Relaxed crystal structures

Ba2YBiO6 (Fm-3m), relaxed in PBE:
{"group": "Fm-3m", "cell": {"a": 8.677}, "sites": [["Ba", "8c", 0.25, 0.25, 0.25], ["Y", "4b", 0.5, 0.5, 0.5], ["Bi", "4a", 0, 0, 0], ["O", "24e", 0.2439, 0, 0]]}

LiBa2IO6 (Fm-3m), relaxed in PBE:
{"group": "Fm-3m", "cell": {"a": 8.279}, "sites": [["Ba", "8c", 0.25, 0.25, 0.25], ["Li", "4b", 0.5, 0.5, 0.5], ["I", "4a", 0, 0, 0], ["O", "24e", 0.2312, 0, 0]]}

Ba3BiN (P63/mmc), relaxed in PBE:
{"group": "P6_3/mmc", "cell": {"a": 7.727, "c": 6.745}, "sites": [["Ba", "6h", 0.157, 0.314, 0.25], ["Bi", "2d", "1/3", "2/3", 0.75], ["N", "2a", 0, 0, 0]]}

BaHfN2 (P4/nmm), relaxed in PBE:
{"group": "P4/nmm", "origin": 2, "cell": {"a": 4.149, "c": 8.444}, "sites": [["Ba", "2c", 0.25, 0.25, 0.8492], ["Hf", "2c", 0.25, 0.25, 0.4142], ["N", "2b", 0.75, 0.25, 0.5], ["N", "2c", 0.25, 0.25, 0.1782]]}

Sr2FeH6 (Fm-3m), relaxed in PBE:
{"group": "Fm-3m", "cell": {"a": 7.443}, "sites": [["Sr", "8c", 0.25, 0.25, 0.25], ["Fe", "4a", 0, 0, 0], ["H", "24e", 0.2172, 0, 0]]}

Ba2FeH6 (Fm-3m), relaxed in PBE:
{"group": "Fm-3m", "cell": {"a": 7.88}, "sites": [["Ba", "8c", 0.25, 0.25, 0.25], ["Fe", "4a", 0, 0, 0], ["H", "24e", 0.2068, 0, 0]]}

BaSb2O6 (P-31m), relaxed in PBE:
{"group": "P-31m", "cell": {"a": 5.39, "c": 5.842}, "sites": [["Ba", "1a", 0, 0, 0], ["Sb", "2d", "1/3", "2/3", 0.5], ["O", "6k", 0.3849, 0, 0.3049]]}

CaSb2O6 (P-31m), relaxed in PBE:
{"group": "P-31m", "cell": {"a": 5.319, "c": 5.111}, "sites": [["Ca", "1a", 0, 0, 0], ["Sb", "2d", "1/3", "2/3", 0.5], ["O", "6k", 0.3681, 0, 0.2827]]}

BaBi2O6 (P-31m), relaxed in PBE:
{"group": "P-31m", "cell": {"a": 5.677, "c": 5.822}, "sites": [["Ba", "1a", 0, 0, 0], ["Bi", "2d", "1/3", "2/3", 0.5], ["O", "6k", 0.3795, 0, 0.2932]]}

Ba2NBr (R-3m), relaxed in PBE:
{"group": "R-3m", "cell": {"a": 4.158, "c": 23.87}, "sites": [["Ba", "6c", 0, 0, 0.2719], ["N", "3a", 0, 0, 0], ["Br", "3b", 0, 0, 0.5]]}

Ba3Co2H12 (P-3m1), relaxed in PBE:
{"group": "P-3m1", "cell": {"a": 5.355, "c": 8.649}, "sites": [["Ba", "1a", 0, 0, 0], ["Ba", "2d", "1/3", "2/3", 0.6431], ["Co", "2d", "1/3", "2/3", 0.2399], ["H", "6i", 0.1935, 0.8065, 0.3413], ["H", "6i", 0.4653, 0.5347, 0.1319]]}

BaNiO3 (P63/mmc), relaxed in PBE:
{"group": "P6_3/mmc", "cell": {"a": 5.688, "c": 4.858}, "sites": [["Ba", "2d", "1/3", "2/3", 0.75], ["Ni", "2a", 0, 0, 0], ["O", "6h", 0.1473, 0.2946, 0.25]]}

BaZrN2 (P4/nmm), relaxed in PBE:
{"group": "P4/nmm", "origin": 2, "cell": {"a": 4.18, "c": 8.442}, "sites": [["Ba", "2c", 0.25, 0.25, 0.8483], ["Zr", "2c", 0.25, 0.25, 0.4126], ["N", "2b", 0.75, 0.25, 0.5], ["N", "2c", 0.25, 0.25, 0.1756]]}

Ba2PI (R-3m), relaxed in PBE:
{"group": "R-3m", "cell": {"a": 4.753, "c": 25.146}, "sites": [["Ba", "6c", 0, 0, 0.2674], ["P", "3a", 0, 0, 0], ["I", "3b", 0, 0, 0.5]]}
